Relaxed structures from a DFT study of P on Ge's site at the extrinsic stacking fault on (111) in Ge (Fd-3m)

They can include metastable forms, forms that only their symmetry keeps from distorting, and reference structures, such as a clean host or a free molecule. Many lattices were held, and may come from another functional. Learned potentials proposed many of the starting structures, and made any amorphous part.

A periodic cell with the fault and a point defect at one site (167 Ge and 1 P atoms), relaxed in r2SCAN:
168
Lattice="12.0491 -6.9566 0 0 13.9131 0 0 0 22.9983" pbc="T T T"
Ge 6.025 -3.477 2.441
Ge 10.042 -3.48 2.441
Ge -0.001 0 2.438
Ge 4.016 -0.004 2.432
Ge 8.033 0 2.438
Ge 2.005 3.48 2.432
Ge 6.027 3.48 2.433
Ge 10.039 3.476 2.441
Ge 0.001 6.956 2.441
Ge 4.016 6.956 2.438
Ge 8.031 6.956 2.441
Ge 2.007 10.436 2.441
Ge 4.015 2.319 3.234
Ge 8.032 -4.638 3.259
Ge 2.008 -1.156 3.26
Ge 6.024 -1.156 3.26
Ge 10.041 -1.16 3.255
Ge 0.003 2.316 3.26
Ge 8.028 2.317 3.26
Ge 2.011 5.795 3.26
Ge 6.021 5.795 3.26
Ge 10.04 5.796 3.255
Ge 0 9.275 3.259
Ge 4.016 9.276 3.255
Ge 8.032 -4.638 5.719
Ge 2.01 -1.159 5.723
Ge 6.021 -1.159 5.723
Ge 10.037 -1.158 5.713
Ge 0.001 2.321 5.723
Ge 4.016 2.319 5.69
Ge 8.031 2.321 5.723
Ge 2.007 5.795 5.723
Ge 6.025 5.795 5.723
Ge 10.043 5.799 5.713
Ge 0 9.276 5.719
Ge 4.016 9.272 5.713
Ge 10.042 -5.798 6.537
Ge 8.031 -2.317 6.537
Ge 12.044 -2.316 6.537
Ge 2.024 1.169 6.536
Ge 6.007 1.169 6.536
Ge 10.039 1.159 6.537
Ge 4.016 4.618 6.536
Ge 8.036 4.64 6.537
Ge 2.009 8.114 6.537
Ge 6.023 8.115 6.537
Ge 0 11.596 6.537
Ge 4.016 11.589 6.536
Ge 10.057 -5.796 9.016
Ge 8.024 -2.306 9.016
Ge 12.037 -2.312 9.015
Ge 2.034 1.174 9.033
Ge 5.999 1.174 9.033
Ge 10.025 1.16 9.016
Ge 4.016 4.608 9.033
Ge 8.045 4.645 9.015
Ge 2.015 8.101 9.016
Ge 6.017 8.101 9.016
Ge 0.009 11.607 9.016
Ge 4.016 11.579 9.014
Ge 8.033 -4.638 9.84
Ge 10.033 -1.155 9.848
P 4.016 2.318 9.845
Ge 10.05 5.802 9.848
Ge 0 9.275 9.84
Ge 4.016 9.265 9.848
Ge 2.031 -1.161 9.856
Ge 6.001 -1.162 9.856
Ge 0.01 2.339 9.856
Ge 8.023 2.34 9.856
Ge 1.995 5.778 9.856
Ge 6.037 5.778 9.856
Ge 8.034 -4.638 12.292
Ge 12.04 -4.641 12.302
Ge 6.033 -1.168 12.302
Ge 10.041 -1.16 12.297
Ge 4.017 2.318 12.264
Ge 8.044 2.315 12.302
Ge 2.006 5.807 12.302
Ge 6.028 5.807 12.302
Ge 10.043 5.796 12.297
Ge 0.001 9.274 12.292
Ge 4.018 9.274 12.297
Ge 2.002 12.745 12.302
Ge 10.035 -3.476 13.12
Ge 4.017 -0.012 13.093
Ge 8.036 -0.002 13.121
Ge 12.044 0.003 13.12
Ge 1.999 3.483 13.093
Ge 6.035 3.483 13.093
Ge 10.048 3.48 13.12
Ge 4.018 6.959 13.121
Ge 8.04 6.96 13.12
Ge 12.048 6.954 13.121
Ge 2.009 10.427 13.12
Ge 6.026 10.427 13.12
Ge 6.027 -3.48 15.601
Ge 10.042 -3.479 15.6
Ge 0.001 -0.002 15.6
Ge 4.018 0.01 15.586
Ge 8.035 -0.001 15.6
Ge 2.02 3.471 15.586
Ge 6.016 3.471 15.586
Ge 10.043 3.477 15.6
Ge 0.001 6.956 15.601
Ge 4.018 6.957 15.6
Ge 8.036 6.956 15.6
Ge 2.01 10.432 15.6
Ge 8.035 -4.639 16.421
Ge 2.013 -1.159 16.41
Ge 6.024 -1.158 16.411
Ge 10.043 -1.161 16.419
Ge 0.005 2.319 16.411
Ge 4.018 2.318 16.422
Ge 8.031 2.319 16.41
Ge 2.011 5.793 16.41
Ge 6.026 5.793 16.41
Ge 10.042 5.795 16.419
Ge 0.002 9.274 16.421
Ge 4.018 9.275 16.419
Ge 8.034 -4.639 18.879
Ge 2.013 -1.16 18.872
Ge 6.023 -1.16 18.873
Ge 10.042 -1.16 18.878
Ge 0.004 2.32 18.873
Ge 4.018 2.318 18.882
Ge 8.032 2.32 18.872
Ge 2.009 5.793 18.872
Ge 6.027 5.793 18.872
Ge 10.044 5.796 18.878
Ge 0.002 9.274 18.879
Ge 4.018 9.273 18.877
Ge 10.044 -5.797 19.693
Ge 4.018 -2.321 19.693
Ge 8.033 -2.319 19.693
Ge 2.009 1.157 19.693
Ge 6.027 1.158 19.693
Ge 10.041 1.159 19.693
Ge 0.001 4.637 19.694
Ge 4.018 4.638 19.693
Ge 8.035 4.637 19.694
Ge 2.01 8.113 19.693
Ge 6.027 8.113 19.693
Ge 0.003 11.594 19.693
Ge 10.042 -5.798 22.155
Ge 8.033 -2.319 22.155
Ge 2.008 1.158 22.154
Ge 6.026 1.158 22.154
Ge 10.041 1.159 22.155
Ge 0 4.637 22.154
Ge 4.017 4.638 22.154
Ge 8.035 4.637 22.154
Ge 2.009 8.114 22.155
Ge 6.025 8.114 22.155
Ge 0.001 11.593 22.155
Ge 4.017 11.592 22.154
Ge 6.026 -3.478 22.976
Ge 10.042 -3.48 22.977
Ge 0.001 -0.001 22.975
Ge 4.017 -0.002 22.971
Ge 8.033 -0.001 22.975
Ge 2.008 3.478 22.971
Ge 6.026 3.478 22.971
Ge 10.041 3.477 22.976
Ge 0.001 6.955 22.977
Ge 4.017 6.955 22.975
Ge 8.033 6.955 22.976
Ge 2.009 10.434 22.976

A periodic cell with the fault and a point defect at one site (167 Ge and 1 P atoms), relaxed in r2SCAN:
168
Lattice="12.0491 -6.9566 0 0 13.9131 0 0 0 22.9983" pbc="T T T"
Ge 10.047 -3.482 2.45
Ge 4.018 -0.001 2.441
Ge 8.036 -0.001 2.433
Ge 2.008 3.479 2.441
Ge 10.039 3.475 2.433
Ge -0.001 6.959 2.433
Ge 4.018 6.959 2.433
Ge 8.03 6.955 2.433
Ge 2.009 10.442 2.45
Ge 6.027 10.432 2.433
Ge -0.001 13.912 2.441
Ge 6.019 3.474 2.45
Ge 6.029 -1.162 3.248
Ge 2.008 5.801 3.248
Ge 10.037 5.794 3.248
Ge 10.044 -1.159 3.256
Ge 2.008 -1.147 3.272
Ge 0.012 2.312 3.272
Ge 4.005 2.312 3.272
Ge 8.033 2.316 3.256
Ge 6.022 5.797 3.256
Ge -0.001 9.276 3.256
Ge 4.019 9.276 3.256
Ge 8.033 9.272 3.256
Ge 12.039 -4.632 5.743
Ge 6.031 -1.163 5.705
Ge 10.038 -1.156 5.714
Ge 4.027 2.324 5.743
Ge 8.039 2.319 5.713
Ge 2.009 5.803 5.704
Ge 6.029 5.801 5.713
Ge 10.036 5.793 5.704
Ge -0.001 9.27 5.713
Ge 4.019 9.27 5.713
Ge 8.028 9.275 5.714
Ge 2.009 12.741 5.743
Ge 4.029 -2.324 6.531
Ge 8.035 -2.321 6.536
Ge 6.035 1.151 6.531
Ge 10.042 1.159 6.538
Ge 0.003 4.65 6.531
Ge 4.015 4.65 6.531
Ge 8.032 4.636 6.535
Ge 12.038 4.632 6.531
Ge 2.009 8.117 6.535
Ge 6.025 8.115 6.538
Ge 10.032 8.107 6.531
Ge 2.009 1.159 6.573
Ge 4.031 -2.299 9.006
Ge 8.042 -2.325 9.015
Ge 6.015 1.137 9.006
P 2.009 1.159 9.034
Ge 10.042 1.158 9.018
Ge 0.026 4.638 9.007
Ge 3.993 4.638 9.006
Ge 8.026 4.632 9.015
Ge 12.037 4.657 9.006
Ge 2.009 8.124 9.015
Ge 6.026 8.115 9.018
Ge 10.053 8.093 9.007
Ge 8.049 -4.642 9.844
Ge 10.052 -1.172 9.844
Ge 2.01 -1.134 9.834
Ge 0.023 2.305 9.834
Ge 3.995 2.305 9.834
Ge 8.019 2.315 9.844
Ge 6.015 5.785 9.844
Ge 0.006 9.289 9.844
Ge 4.012 9.289 9.843
Ge 6.038 -1.167 9.852
Ge 2.009 5.81 9.851
Ge 10.03 5.789 9.851
Ge 6.031 -1.163 12.301
Ge 10.047 -1.16 12.294
Ge 2.009 -1.135 12.3
Ge 0.022 2.306 12.3
Ge 3.996 2.306 12.3
Ge 8.031 2.314 12.294
Ge 12.048 2.322 12.294
Ge 2.009 5.802 12.301
Ge 6.021 5.796 12.294
Ge 10.037 5.794 12.301
Ge 4.02 9.279 12.294
Ge 8.036 9.271 12.295
Ge 6.029 -3.48 13.118
Ge 10.049 -3.483 13.1
Ge 4.025 -0.005 13.127
Ge 8.037 -0.003 13.118
Ge 2.009 3.487 13.127
Ge 6.019 3.474 13.099
Ge 10.038 3.476 13.118
Ge 0.002 6.96 13.118
Ge 4.017 6.96 13.118
Ge 8.03 6.953 13.118
Ge 12.042 6.952 13.127
Ge 2.009 10.442 13.099
Ge 6.027 -3.479 15.599
Ge 10.048 -3.483 15.589
Ge -0.001 -0.001 15.608
Ge 4.018 -0.001 15.608
Ge 8.035 -0.002 15.599
Ge 2.008 3.479 15.608
Ge 6.017 3.473 15.588
Ge 10.039 3.477 15.599
Ge 0.001 6.959 15.599
Ge 4.016 6.958 15.599
Ge 8.031 6.954 15.599
Ge 2.009 10.443 15.588
Ge 8.037 -4.639 16.413
Ge 2.008 -1.159 16.422
Ge 6.028 -1.162 16.42
Ge 10.044 -1.163 16.413
Ge 0.001 2.318 16.422
Ge 4.016 2.318 16.422
Ge 8.029 2.318 16.413
Ge 2.009 5.8 16.42
Ge 6.023 5.793 16.413
Ge 10.038 5.795 16.42
Ge 0.003 9.279 16.413
Ge 4.015 9.278 16.413
Ge 8.035 -4.638 18.874
Ge 2.008 -1.16 18.881
Ge 6.026 -1.161 18.881
Ge 10.042 -1.162 18.874
Ge 0 2.318 18.881
Ge 4.017 2.319 18.881
Ge 8.03 2.319 18.874
Ge 2.008 5.799 18.88
Ge 6.023 5.794 18.873
Ge 10.039 5.796 18.88
Ge 0.002 9.277 18.873
Ge 4.015 9.278 18.873
Ge 10.041 -5.798 19.697
Ge 4.017 -2.319 19.696
Ge 8.036 -2.321 19.697
Ge 2.008 1.159 19.696
Ge 6.025 1.158 19.697
Ge 10.041 1.159 19.686
Ge 0.001 4.637 19.696
Ge 4.016 4.638 19.696
Ge 8.03 4.635 19.696
Ge 2.008 8.12 19.696
Ge 6.024 8.115 19.686
Ge 0 11.594 19.696
Ge 10.041 1.159 22.147
Ge 6.025 8.115 22.147
Ge 10.041 -5.798 22.158
Ge 4.017 -2.319 22.157
Ge 8.037 -2.322 22.159
Ge 2.008 1.159 22.156
Ge 6.024 1.158 22.158
Ge 0.001 4.637 22.157
Ge 4.016 4.637 22.157
Ge 8.028 4.635 22.158
Ge 2.008 8.121 22.158
Ge 0 11.594 22.157
Ge 10.046 -3.482 22.984
Ge 0.001 0 22.977
Ge 4.015 0 22.977
Ge 8.035 -0.001 22.972
Ge 2.008 3.476 22.977
Ge 6.019 3.475 22.984
Ge 10.04 3.476 22.971
Ge -0.001 6.958 22.971
Ge 4.017 6.958 22.971
Ge 8.03 6.956 22.972
Ge 2.008 10.44 22.983
Ge 6.026 10.432 22.972

A periodic cell with the fault and a point defect at one site (167 Ge and 1 P atoms), relaxed in r2SCAN:
168
Lattice="12.0491 -6.9566 0 0 13.9131 0 0 0 22.9983" pbc="T T T"
Ge 6.029 -3.482 2.435
Ge 4.025 -0.005 2.428
Ge 8.038 -0.002 2.434
Ge 2.009 3.486 2.427
Ge 10.038 3.475 2.434
Ge 0 6.96 2.435
Ge 4.017 6.96 2.434
Ge 8.029 6.955 2.435
Ge 12.043 6.951 2.428
Ge 10.048 -3.483 2.454
Ge 6.019 3.475 2.454
Ge 2.009 10.441 2.454
Ge 6.031 -1.163 3.251
Ge 10.046 -1.16 3.259
Ge 2.009 -1.136 3.255
Ge 0.023 2.306 3.254
Ge 3.996 2.306 3.255
Ge 8.031 2.314 3.259
Ge 12.047 2.322 3.259
Ge 2.009 5.803 3.252
Ge 6.02 5.797 3.259
Ge 10.036 5.794 3.251
Ge 4.02 9.279 3.259
Ge 8.035 9.271 3.26
Ge 8.048 -4.641 5.717
Ge 6.038 -1.167 5.707
Ge 10.051 -1.172 5.716
Ge 2.009 -1.133 5.729
Ge 0.024 2.305 5.728
Ge 3.993 2.304 5.729
Ge 8.019 2.315 5.716
Ge 2.009 5.811 5.708
Ge 6.015 5.785 5.716
Ge 10.029 5.789 5.708
Ge 0.006 9.289 5.716
Ge 4.012 9.289 5.716
Ge 8.041 -2.324 6.546
P 2.01 1.158 6.533
Ge 10.042 1.159 6.541
Ge 8.025 4.633 6.545
Ge 2.009 8.125 6.545
Ge 6.025 8.115 6.542
Ge 4.031 -2.3 6.553
Ge 6.015 1.137 6.553
Ge 0.025 4.639 6.554
Ge 3.992 4.639 6.554
Ge 12.036 4.658 6.554
Ge 10.053 8.093 6.554
Ge 4.029 -2.325 9.028
Ge 8.034 -2.32 9.025
Ge 2.009 1.158 8.992
Ge 6.036 1.152 9.028
Ge 10.041 1.159 9.021
Ge 8.032 4.637 9.024
Ge 12.038 4.632 9.029
Ge 0.002 4.65 9.029
Ge 4.017 4.65 9.029
Ge 2.008 8.117 9.025
Ge 6.025 8.116 9.021
Ge 10.032 8.108 9.029
Ge 12.039 -4.631 9.818
Ge 10.038 -1.156 9.846
Ge 4.029 2.326 9.818
Ge 8.039 2.321 9.845
Ge 6.029 5.801 9.846
Ge -0.001 9.269 9.846
Ge 4.018 9.269 9.846
Ge 8.028 9.276 9.846
Ge 2.009 12.739 9.818
Ge 6.029 -1.162 9.854
Ge 2.009 5.802 9.854
Ge 10.038 5.794 9.854
Ge 6.028 -1.161 12.303
Ge 10.043 -1.159 12.297
Ge 2.009 -1.147 12.282
Ge 0.012 2.312 12.282
Ge 4.006 2.312 12.282
Ge 8.033 2.317 12.297
Ge 12.048 2.319 12.297
Ge 2.009 5.8 12.304
Ge 6.023 5.798 12.297
Ge 10.039 5.795 12.303
Ge 4.018 9.277 12.297
Ge 8.034 9.273 12.298
Ge 6.027 -3.479 13.119
Ge 10.048 -3.482 13.103
Ge -0.001 -0.001 13.113
Ge 4.018 -0.001 13.113
Ge 8.035 -0.001 13.119
Ge 2.009 3.479 13.114
Ge 6.019 3.475 13.103
Ge 10.04 3.477 13.119
Ge 0.001 6.958 13.119
Ge 4.017 6.959 13.119
Ge 8.032 6.956 13.119
Ge 2.008 10.441 13.103
Ge 6.026 -3.479 15.599
Ge 10.045 -3.481 15.589
Ge 0.001 0.001 15.596
Ge 4.016 0 15.597
Ge 8.034 -0.001 15.599
Ge 2.008 3.477 15.597
Ge 6.021 3.476 15.589
Ge 10.04 3.478 15.599
Ge 0 6.957 15.599
Ge 4.016 6.957 15.599
Ge 8.032 6.956 15.6
Ge 2.009 10.44 15.589
Ge 8.036 -4.637 16.414
Ge 2.009 -1.159 16.415
Ge 6.025 -1.16 16.417
Ge 10.042 -1.162 16.414
Ge 0 2.319 16.416
Ge 4.016 2.318 16.415
Ge 8.031 2.319 16.413
Ge 2.008 5.797 16.417
Ge 6.024 5.794 16.414
Ge 10.041 5.797 16.417
Ge 0.002 9.278 16.413
Ge 4.015 9.277 16.414
Ge 8.034 -4.637 18.873
Ge 2.008 -1.16 18.875
Ge 6.026 -1.16 18.878
Ge 10.041 -1.161 18.874
Ge 0 2.319 18.875
Ge 4.017 2.319 18.875
Ge 8.032 2.319 18.873
Ge 2.008 5.798 18.878
Ge 6.025 5.795 18.873
Ge 10.041 5.797 18.878
Ge 0.002 9.276 18.873
Ge 4.015 9.276 18.873
Ge 10.041 -5.797 19.693
Ge 4.016 -2.32 19.693
Ge 8.036 -2.321 19.697
Ge 2.008 1.159 19.69
Ge 6.025 1.16 19.693
Ge 10.041 1.159 19.688
Ge -0.001 4.638 19.693
Ge 4.017 4.638 19.693
Ge 8.031 4.636 19.696
Ge 2.008 8.119 19.697
Ge 6.025 8.116 19.688
Ge 0.001 11.593 19.693
Ge 2.009 1.159 22.15
Ge 10.041 1.159 22.149
Ge 6.025 8.116 22.149
Ge 4.018 -2.321 22.154
Ge 8.039 -2.323 22.16
Ge 6.027 1.158 22.154
Ge 0 4.639 22.154
Ge 4.018 4.64 22.154
Ge 8.028 4.634 22.16
Ge 2.008 8.122 22.16
Ge 10.04 8.115 22.154
Ge -0.001 11.592 22.154
Ge 6.027 -3.48 22.973
Ge 10.049 -3.484 22.985
Ge 0 -0.001 22.966
Ge 4.018 -0.001 22.966
Ge 8.036 -0.002 22.973
Ge 2.009 3.478 22.966
Ge 6.017 3.473 22.985
Ge 10.039 3.476 22.973
Ge 0 6.959 22.973
Ge 4.017 6.959 22.973
Ge 8.031 6.955 22.973
Ge 2.009 10.443 22.985

A periodic cell with the fault and a point defect at one site (167 Ge and 1 P atoms), relaxed in r2SCAN:
168
Lattice="12.0491 -6.9566 0 0 13.9131 0 0 0 22.9983" pbc="T T T"
Ge 10.034 -3.476 2.433
Ge 8.035 -0.001 2.431
Ge 12.044 0.005 2.434
Ge 10.048 3.481 2.433
Ge 4.017 6.96 2.431
Ge 8.038 6.961 2.433
Ge 12.047 6.956 2.431
Ge 2.007 10.428 2.433
Ge 6.026 10.429 2.433
Ge 4.016 -0.011 2.459
Ge 1.999 3.484 2.46
Ge 6.035 3.484 2.459
Ge 8.043 2.317 3.25
Ge 6.027 5.807 3.25
Ge 8.033 -4.637 3.261
Ge 12.039 -4.64 3.251
Ge 6.032 -1.166 3.25
Ge 10.041 -1.159 3.254
Ge 4.017 2.319 3.291
Ge 2.006 5.807 3.25
Ge 10.041 5.798 3.254
Ge 0 9.276 3.261
Ge 4.017 9.276 3.254
Ge 2.001 12.747 3.25
Ge 8.033 -4.638 5.72
Ge 2.031 -1.161 5.704
Ge 6.002 -1.161 5.703
Ge 10.032 -1.154 5.711
Ge 0.011 2.34 5.704
P 4.017 2.319 5.72
Ge 8.023 2.34 5.703
Ge 1.996 5.778 5.704
Ge 6.037 5.778 5.703
Ge 10.05 5.802 5.711
Ge 0 9.276 5.72
Ge 4.017 9.265 5.711
Ge 10.057 -5.796 6.543
Ge 8.024 -2.305 6.543
Ge 12.037 -2.311 6.546
Ge 2.034 1.174 6.528
Ge 6 1.174 6.528
Ge 10.025 1.161 6.544
Ge 4.017 4.609 6.528
Ge 8.046 4.645 6.545
Ge 2.015 8.101 6.544
Ge 6.018 8.101 6.544
Ge 0.009 11.608 6.543
Ge 4.017 11.58 6.545
Ge 10.044 -5.798 9.022
Ge 8.033 -2.317 9.022
Ge 12.045 -2.317 9.024
Ge 2.025 1.169 9.024
Ge 6.009 1.168 9.024
Ge 10.04 1.159 9.022
Ge 4.017 4.619 9.024
Ge 8.038 4.64 9.024
Ge 2.01 8.114 9.022
Ge 6.024 8.114 9.022
Ge 0.001 11.596 9.022
Ge 4.017 11.589 9.024
Ge 8.034 -4.638 9.84
Ge 2.011 -1.16 9.836
Ge 6.023 -1.16 9.836
Ge 10.038 -1.158 9.846
Ge 0.002 2.321 9.836
Ge 8.032 2.321 9.836
Ge 2.008 5.795 9.837
Ge 6.026 5.795 9.837
Ge 10.045 5.799 9.846
Ge 0.001 9.275 9.84
Ge 4.017 9.271 9.846
Ge 4.017 2.319 9.868
Ge 8.034 -4.638 12.293
Ge 2.009 -1.156 12.293
Ge 6.025 -1.155 12.293
Ge 10.042 -1.16 12.298
Ge 0.005 2.316 12.293
Ge 4.017 2.318 12.317
Ge 8.029 2.316 12.293
Ge 2.013 5.794 12.293
Ge 6.022 5.794 12.293
Ge 10.041 5.796 12.298
Ge 0.001 9.275 12.293
Ge 4.017 9.276 12.298
Ge 6.026 -3.476 13.111
Ge 10.044 -3.481 13.111
Ge 0 -0.001 13.117
Ge 4.017 -0.004 13.12
Ge 8.034 -0.001 13.117
Ge 2.006 3.479 13.12
Ge 6.028 3.479 13.12
Ge 10.04 3.476 13.111
Ge 0.003 6.955 13.111
Ge 4.017 6.957 13.117
Ge 8.031 6.955 13.111
Ge 2.008 10.437 13.111
Ge 6.026 -3.477 15.594
Ge 10.043 -3.48 15.594
Ge 0 -0.001 15.599
Ge 4.017 -0.001 15.6
Ge 8.034 -0.001 15.599
Ge 2.008 3.478 15.601
Ge 6.026 3.478 15.6
Ge 10.04 3.477 15.594
Ge 0.003 6.956 15.594
Ge 4.017 6.957 15.6
Ge 8.032 6.956 15.594
Ge 2.009 10.436 15.594
Ge 8.034 -4.638 16.412
Ge 2.009 -1.16 16.417
Ge 6.026 -1.16 16.418
Ge 10.044 -1.161 16.416
Ge 0.001 2.318 16.418
Ge 4.017 2.318 16.417
Ge 8.034 2.318 16.418
Ge 2.009 5.797 16.418
Ge 6.025 5.797 16.418
Ge 10.039 5.795 16.415
Ge 0.001 9.275 16.412
Ge 4.017 9.278 16.416
Ge 8.033 -4.638 18.872
Ge 2.008 -1.159 18.877
Ge 6.025 -1.159 18.877
Ge 10.045 -1.161 18.877
Ge 0 2.319 18.877
Ge 4.017 2.319 18.876
Ge 8.033 2.319 18.877
Ge 2.009 5.797 18.877
Ge 6.025 5.797 18.877
Ge 10.038 5.795 18.877
Ge 0 9.275 18.872
Ge 4.017 9.28 18.877
Ge 10.04 -5.798 19.691
Ge 4.017 -2.314 19.701
Ge 8.034 -2.32 19.691
Ge 2.009 1.16 19.694
Ge 6.024 1.16 19.694
Ge 10.042 1.159 19.691
Ge 0.005 4.635 19.701
Ge 4.017 4.637 19.693
Ge 8.029 4.635 19.701
Ge 2.009 8.117 19.691
Ge 6.025 8.117 19.691
Ge -0.001 11.594 19.691
Ge 10.04 -5.798 22.151
Ge 4.016 -2.312 22.166
Ge 8.034 -2.319 22.151
Ge 2.007 1.159 22.155
Ge 6.026 1.159 22.155
Ge 10.042 1.159 22.15
Ge 0.006 4.635 22.166
Ge 4.016 4.64 22.155
Ge 8.027 4.635 22.166
Ge 2.008 8.118 22.15
Ge 6.025 8.118 22.15
Ge -0.001 11.594 22.15
Ge 6.027 -3.477 22.973
Ge 10.041 -3.48 22.973
Ge 4.016 0.014 22.987
Ge 8.035 -0.001 22.97
Ge 2.021 3.472 22.987
Ge 6.012 3.472 22.987
Ge 10.042 3.477 22.973
Ge 0.001 6.958 22.973
Ge 4.017 6.959 22.97
Ge 8.032 6.958 22.973
Ge 12.048 6.956 22.97
Ge 2.007 10.436 22.973

A periodic cell with the fault and a point defect at one site (167 Ge and 1 P atoms), relaxed in r2SCAN:
168
Lattice="12.0491 -6.9566 0 0 13.9131 0 0 0 22.9983" pbc="T T T"
Ge 0.001 -0.001 0.01
Ge 6.017 -3.474 2.434
Ge 10.029 -3.496 2.425
P 0.001 0 2.441
Ge 4.008 0.019 2.425
Ge 8.033 0 2.437
Ge 2.021 3.46 2.425
Ge 6.033 3.483 2.434
Ge 10.063 3.477 2.425
Ge 0 6.947 2.434
Ge 4.017 6.956 2.437
Ge 8.043 6.976 2.425
Ge 1.987 10.433 2.424
Ge 1.986 -1.147 3.248
Ge 0 2.293 3.248
Ge 10.064 5.81 3.248
Ge 8.022 -4.631 3.265
Ge 6.011 -1.157 3.261
Ge 10.046 -1.173 3.261
Ge 4.028 2.325 3.264
Ge 8.042 2.33 3.261
Ge 2.004 5.784 3.261
Ge 6.039 5.8 3.261
Ge 0.001 9.262 3.264
Ge 4.008 9.286 3.261
Ge 8.029 -4.635 5.721
Ge 6.023 -1.156 5.717
Ge 10.039 -1.163 5.718
Ge 1.987 -1.147 5.72
Ge 0.001 2.294 5.721
Ge 4.021 2.321 5.721
Ge 8.038 2.318 5.717
Ge 2.011 5.793 5.718
Ge 6.027 5.801 5.718
Ge 10.063 5.809 5.721
Ge 0.001 9.27 5.721
Ge 4.013 9.275 5.717
Ge 10.034 -5.793 6.55
Ge 4.011 -2.315 6.523
Ge 8.03 -2.318 6.543
Ge 6.028 1.162 6.542
Ge 10.042 1.156 6.542
Ge 0.001 4.63 6.523
Ge 4.02 4.639 6.542
Ge 8.04 4.641 6.523
Ge 2.008 8.112 6.542
Ge 6.023 8.118 6.543
Ge 2.016 1.163 6.55
Ge 0.001 11.586 6.55
Ge 10.041 -5.797 9.031
Ge 4.01 -2.315 9.012
Ge 8.032 -2.318 9.024
Ge 2.009 1.16 9.031
Ge 6.027 1.161 9.023
Ge 10.042 1.157 9.024
Ge 0.001 4.63 9.012
Ge 4.019 4.638 9.024
Ge 8.04 4.641 9.012
Ge 2.009 8.114 9.023
Ge 6.024 8.117 9.024
Ge 0.001 11.594 9.031
Ge 8.031 -4.637 9.844
Ge 2.008 -1.159 9.846
Ge 6.021 -1.16 9.839
Ge 10.044 -1.163 9.839
Ge 0.001 2.319 9.846
Ge 4.019 2.32 9.844
Ge 8.035 2.322 9.839
Ge 2.007 5.794 9.839
Ge 6.029 5.797 9.839
Ge 10.042 5.797 9.846
Ge 0.001 9.273 9.844
Ge 4.015 9.279 9.839
Ge 8.034 -4.638 12.297
Ge 2.009 -1.16 12.299
Ge 6.023 -1.161 12.294
Ge 10.044 -1.161 12.294
Ge 0.001 2.319 12.299
Ge 4.017 2.319 12.296
Ge 8.034 2.321 12.294
Ge 2.007 5.796 12.294
Ge 6.028 5.795 12.294
Ge 10.041 5.796 12.299
Ge 0.001 9.275 12.296
Ge 4.017 9.278 12.294
Ge 6.026 -3.479 13.116
Ge 10.042 -3.479 13.116
Ge 0.001 0 13.115
Ge 4.017 0 13.116
Ge 8.034 0 13.108
Ge 2.01 3.478 13.116
Ge 6.025 3.477 13.116
Ge 10.042 3.478 13.116
Ge 0.001 6.957 13.116
Ge 4.017 6.956 13.108
Ge 8.034 6.957 13.116
Ge 2.009 10.434 13.116
Ge 6.028 -3.48 15.599
Ge 10.042 -3.479 15.598
Ge 0.001 0 15.597
Ge 4.017 -0.001 15.598
Ge 8.034 0 15.591
Ge 2.009 3.478 15.598
Ge 6.023 3.476 15.599
Ge 10.042 3.478 15.598
Ge 0.001 6.959 15.599
Ge 4.017 6.956 15.591
Ge 8.034 6.956 15.598
Ge 2.009 10.435 15.598
Ge 8.038 -4.641 16.423
Ge 2.008 -1.159 16.417
Ge 6.026 -1.16 16.413
Ge 10.041 -1.159 16.413
Ge 0.001 2.318 16.417
Ge 4.013 2.316 16.423
Ge 8.033 2.317 16.413
Ge 2.01 5.798 16.413
Ge 6.024 5.797 16.413
Ge 10.042 5.797 16.416
Ge 0.001 9.28 16.423
Ge 4.018 9.274 16.413
Ge 8.039 -4.641 18.887
Ge 2.01 -1.16 18.877
Ge 6.027 -1.16 18.872
Ge 10.041 -1.159 18.872
Ge 0.001 2.32 18.877
Ge 4.012 2.315 18.887
Ge 8.033 2.317 18.872
Ge 2.01 5.798 18.872
Ge 6.024 5.797 18.872
Ge 10.041 5.796 18.877
Ge 0.001 9.281 18.886
Ge 4.018 9.274 18.872
Ge 10.054 -5.804 19.707
Ge 4.019 -2.32 19.689
Ge 8.034 -2.319 19.692
Ge 1.997 1.152 19.706
Ge 6.026 1.157 19.692
Ge 10.041 1.159 19.692
Ge 0.001 4.64 19.689
Ge 4.017 4.638 19.692
Ge 8.032 4.636 19.689
Ge 2.01 8.116 19.692
Ge 6.025 8.114 19.692
Ge 0.001 11.607 19.706
Ge 4.02 -2.321 22.149
Ge 0.001 4.641 22.149
Ge 8.031 4.636 22.149
Ge 10.031 -5.792 22.178
Ge 8.028 -2.315 22.151
Ge 2.019 1.165 22.177
Ge 6.032 1.161 22.151
Ge 10.041 1.152 22.151
Ge 4.022 4.641 22.151
Ge 2.01 8.109 22.151
Ge 6.019 8.118 22.151
Ge 0.001 11.582 22.177
Ge 6.025 -3.479 22.974
Ge 10.039 -3.469 22.969
Ge 4.027 -0.003 22.969
Ge 8.034 0 22.977
Ge 2.011 3.488 22.969
Ge 6.025 3.478 22.974
Ge 10.034 3.471 22.969
Ge 0.001 6.956 22.974
Ge 4.017 6.956 22.977
Ge 8.023 6.953 22.969
Ge 2.016 10.427 22.968
